Relaxed structures from a DFT study of these cases:
- a Si dangling bond (backed by two Si and one O) with B in place of the Si near the interface of La-doped HfO2/SiO2 on Si(001)
- a Si dangling bond (backed by two Si and one O) near the interface of La-doped HfO2/SiO2 on Si(001)

They can include metastable forms and reference structures, such as a clean host or a free molecule. Learned potentials proposed many of the starting structures, and made any amorphous part.

A periodic cell (BH3Hf29La4O128Si121), relaxed in HSE06:
286
Lattice="10.8885 0 0 0 10.8885 0 -0.2157 0.2866 38.3443" pbc="T T T"
Si 7.323 1.504 0.17
O 5.423 5.632 0.187
Si 3.582 9.434 0.304
Si 9.169 4.014 0.469
Si 4.345 4.413 0.549
Si 1.603 7.036 0.512
Si 9.922 10.043 0.546
Si 0.655 0.962 0.649
B 6.222 6.468 0.885
Si 5.511 2.629 1.513
Si 5.375 8.255 1.516
Si 7.921 5.588 1.697
Si 10.853 8.229 1.709
Si 2.506 0.027 1.774
Si 8.219 0.097 1.823
Si 10.696 2.806 1.828
Si 2.74 5.514 1.864
Si 4.014 1.42 2.947
Si 9.405 6.879 3.005
Si 6.706 9.585 2.971
Si 1.282 4.139 3.091
Si 6.72 4.057 3.053
Si 4.069 6.967 3.116
Si 1.254 9.549 3.188
Si 9.418 1.489 3.264
Si 5.346 0.057 4.349
Si 2.674 2.766 4.389
Si 5.383 5.49 4.4
Si 10.779 5.527 4.391
Si 8.068 8.243 4.376
Si 10.805 0.066 4.506
Si 8.031 2.817 4.543
Si 2.655 8.227 4.502
Si 1.319 1.424 5.804
Si 6.66 1.403 5.799
Si 3.992 4.156 5.757
Si 9.449 4.186 5.807
Si 1.257 6.853 5.791
Si 6.75 6.853 5.762
Si 4.023 9.616 5.791
Si 9.411 9.582 5.785
Si 8.059 0.052 7.131
Si 5.325 2.795 7.141
Si 10.812 2.8 7.129
Si 2.626 5.491 7.128
Si 5.376 8.222 7.116
Si 10.794 8.238 7.135
Si 2.666 0.064 7.167
Si 8.099 5.532 7.167
Si 3.99 1.443 8.525
Si 9.431 1.423 8.471
Si 1.276 4.146 8.499
Si 6.717 4.145 8.49
Si 4 6.862 8.472
Si 9.456 6.895 8.516
Si 1.282 9.585 8.504
Si 6.72 9.585 8.494
Si 5.384 0.085 9.842
Si 10.82 0.098 9.835
Si 8.051 2.754 9.846
Si 5.358 5.511 9.845
Si 10.825 5.526 9.844
Si 2.606 2.783 9.867
Si 2.645 8.203 9.854
Si 8.082 8.245 9.856
Si 9.452 4.126 11.126
Si 3.988 4.132 11.188
Si 1.304 6.837 11.248
Si 6.729 6.871 11.204
Si 4.024 9.606 11.156
Si 9.442 9.643 11.167
Si 1.261 1.444 11.259
Si 6.688 1.428 11.28
Si 8.09 5.428 12.48
Si 5.381 8.282 12.529
Si 10.803 8.281 12.487
Si 2.696 10.953 12.536
Si 5.248 2.78 12.627
Si 10.757 2.844 12.584
Si 2.662 5.419 12.612
Si 8.124 10.976 12.593
Si 9.474 6.822 13.743
Si 4.04 6.88 13.844
Si 1.289 9.639 13.841
Si 6.683 4.148 13.888
Si 6.761 9.611 13.935
Si 9.415 1.51 13.986
Si 1.288 4.055 14.047
Si 3.893 1.412 14.083
Si 0.305 0.47 15.076
Si 0.225 5.845 15.115
Si 7.924 7.91 15.08
Si 2.472 8.055 15.1
Si 5.618 5.787 15.18
Si 5.612 0.296 15.27
Si 7.756 2.62 15.307
Si 1.976 2.17 15.407
O 1.344 6.96 15.54
O 6.778 6.876 15.632
O 6.686 1.446 15.74
O 8.856 8.363 16.347
H 5.015 5.222 16.413
H 10.79 10.862 16.407
O 3.166 8.59 16.476
O 10.482 5.427 16.551
O 5.048 10.462 16.623
O 8.203 3.424 16.66
O 2.022 2.35 17.074
Si 3.793 9.775 17.36
O 2.656 10.842 17.678
Si 8.912 8.306 17.944
Si 10.519 5.625 18.133
Si 8.13 3.968 18.178
Si 1.915 1.251 18.301
O 7.239 5.313 18.352
O 9.453 9.729 18.422
O 9.885 7.098 18.539
O 7.441 7.976 18.51
O 0.373 0.807 18.602
O 9.614 4.405 18.686
O 1.108 5.594 18.779
O 4.314 9.16 18.766
O 7.497 2.802 19.072
O 5.198 6.708 19.08
Si 6.816 6.632 19.193
Si 10.311 10.672 19.423
O 2.571 1.686 19.707
Si 4.277 7.854 19.745
O 5.7 1.004 19.887
O 2.806 7.219 20.005
O 3.214 4.663 20.124
Si 2.053 5.779 20.078
O 0.322 9.57 20.25
Si 6.555 2.297 20.274
O 9.355 0.568 20.421
O 5.6 3.591 20.669
O 7.284 6.667 20.738
O 2.875 9.885 20.861
O 5.107 8.472 21.015
Hf 4.75 10.601 21.057
O 0.591 3.104 21.255
Si 4.269 4.301 21.299
O 1.064 5.671 21.385
La 9.943 7.421 21.499
Si 1.414 9.782 21.475
O 7.455 2.115 21.612
O 9.502 5.018 21.58
Hf 2.13 1.956 21.659
O 8.479 9.177 21.658
Si 0.056 4.423 21.967
Hf 8.358 0.289 22.102
O 4.907 5.574 22.062
O 1.077 0.303 22.226
O 3.92 0.915 22.347
Hf 6.785 8.306 22.329
O 6.332 10.405 22.32
O 3.47 3.403 22.364
La 7.328 4.632 22.436
O 1.092 8.549 22.419
O 7.821 6.805 23.155
O 9.615 0.569 23.54
O 0.029 4.165 23.55
O 2.653 6.814 23.694
O 10.217 7.457 23.765
O 5.296 8.121 23.831
O 1.965 1.976 23.916
Hf 4.491 6.357 23.921
O 5.796 2.46 24.109
Hf 3.995 1.714 24.236
O 7.556 9.109 24.342
O 6.167 5.084 24.416
Hf 1.164 7.876 24.435
Hf 0.462 0.799 24.502
Hf 8.645 7.481 24.982
O 1.342 9.928 24.956
O 4.175 10.771 25.043
Hf 5.874 9.69 25.307
O 0.8 6.05 25.438
Hf 10.728 4.301 25.513
O 9.007 5.484 25.574
O 10.407 2.148 25.726
Hf 6.021 3.621 25.76
O 4.185 5.889 25.866
O 4.226 2.669 26.189
O 2.233 7.948 26.292
O 9.825 8.468 26.27
O 7.734 2.958 26.406
O 4.809 8.642 26.605
Hf 2.778 9.877 26.587
O 1.941 0.87 26.746
O 6.682 10.859 26.68
O 1.53 4.025 26.793
Hf 2.318 5.96 26.782
O 7.414 7.372 26.808
O 6.325 5.013 27.329
Hf 9.192 1.971 27.436
Hf 5.398 6.832 27.373
O 9.891 4.086 27.52
Hf 8.303 5.439 27.533
Hf 3.232 1.96 27.846
O 9.704 10.903 27.767
Hf 9.032 8.79 28.037
O 4.093 10.865 27.977
O 3.786 5.959 28.307
O 1.074 6.149 28.393
O 1.748 9.552 28.455
Hf 6.175 0.315 28.561
O 9.209 6.803 28.707
O -0.118 2.136 28.798
Hf 0.693 4.054 28.774
O 7.631 1.763 28.942
O 5.06 2.094 29.073
O 7.426 9.572 29.064
O 2.53 3.379 29.15
Hf 0.373 11.056 29.182
O 5.787 7.195 29.328
O 8.057 4.624 29.419
O 10.374 9.159 29.521
O 2.297 0.917 29.593
Hf 1.191 7.713 29.741
O 3.252 8.014 29.85
Hf 3.27 10.027 29.997
Hf 6.729 3.277 30.131
O 5.278 10.192 30.18
Hf 4.142 6.151 30.26
O 5.141 4.419 30.485
O -0.025 4.624 30.637
Hf 6.472 8.595 30.667
O 2.145 5.852 30.804
Hf 9.098 5.887 30.8
O -0.175 7.133 31.02
O 8.112 7.597 30.952
La 3.607 2.341 31.138
O -0.038 0.541 31.188
O 1.526 9.228 31.241
O 6.12 2.015 31.66
O 1.219 2.917 31.781
O 7.887 4.277 31.836
Si 1.356 4.698 31.758
O 5.117 7.398 31.794
O 3.366 10.904 31.878
La 9.796 8.929 32.026
Si 0.078 1.804 32.196
O 9.458 2.338 32.278
O 3.034 4.376 32.399
O 7.279 9.584 32.486
Si 8.51 3.392 33.048
O 9.318 6.546 32.963
O 0.717 5.238 33.13
Hf 2.312 9.734 33.097
Si 6.045 1.979 33.281
Si 4.64 7.44 33.36
O 3.127 7.976 33.416
O 4.826 3.047 33.611
O 0.521 1.359 33.713
Si 3.958 4.452 33.728
O 5.809 0.47 33.814
O 4.764 5.868 33.829
O 7.395 2.588 33.9
Si 10.208 5.589 33.873
O 0.321 9.755 33.899
Si 6.509 9.867 33.89
O 9.382 4.208 34.111
O 5.535 8.568 34.12
O 3.066 10.766 34.638
Si 0.063 11.109 34.8
O 3.033 4.348 35.006
O 7.416 9.897 35.244
O 9.443 0.538 35.299
O 10.591 6.12 35.341
Si 2.642 0.431 36.067
O 1.019 11.044 36.104
O 2.804 2.039 36.243
Si 2.552 3.622 36.344
Si 8.26 10.825 36.268
O 1.013 4.074 36.567
Si 0.09 5.405 36.729
O 7.261 0.983 37.053
O 3.488 10.58 37.251
O 9.046 9.968 37.404
O 3.472 4.211 37.512
O 9.642 4.981 37.512
O 0.858 6.543 37.549
H 0.757 1.789 37.667
O 7.962 3.143 38.228
O 2.407 8.456 38.276
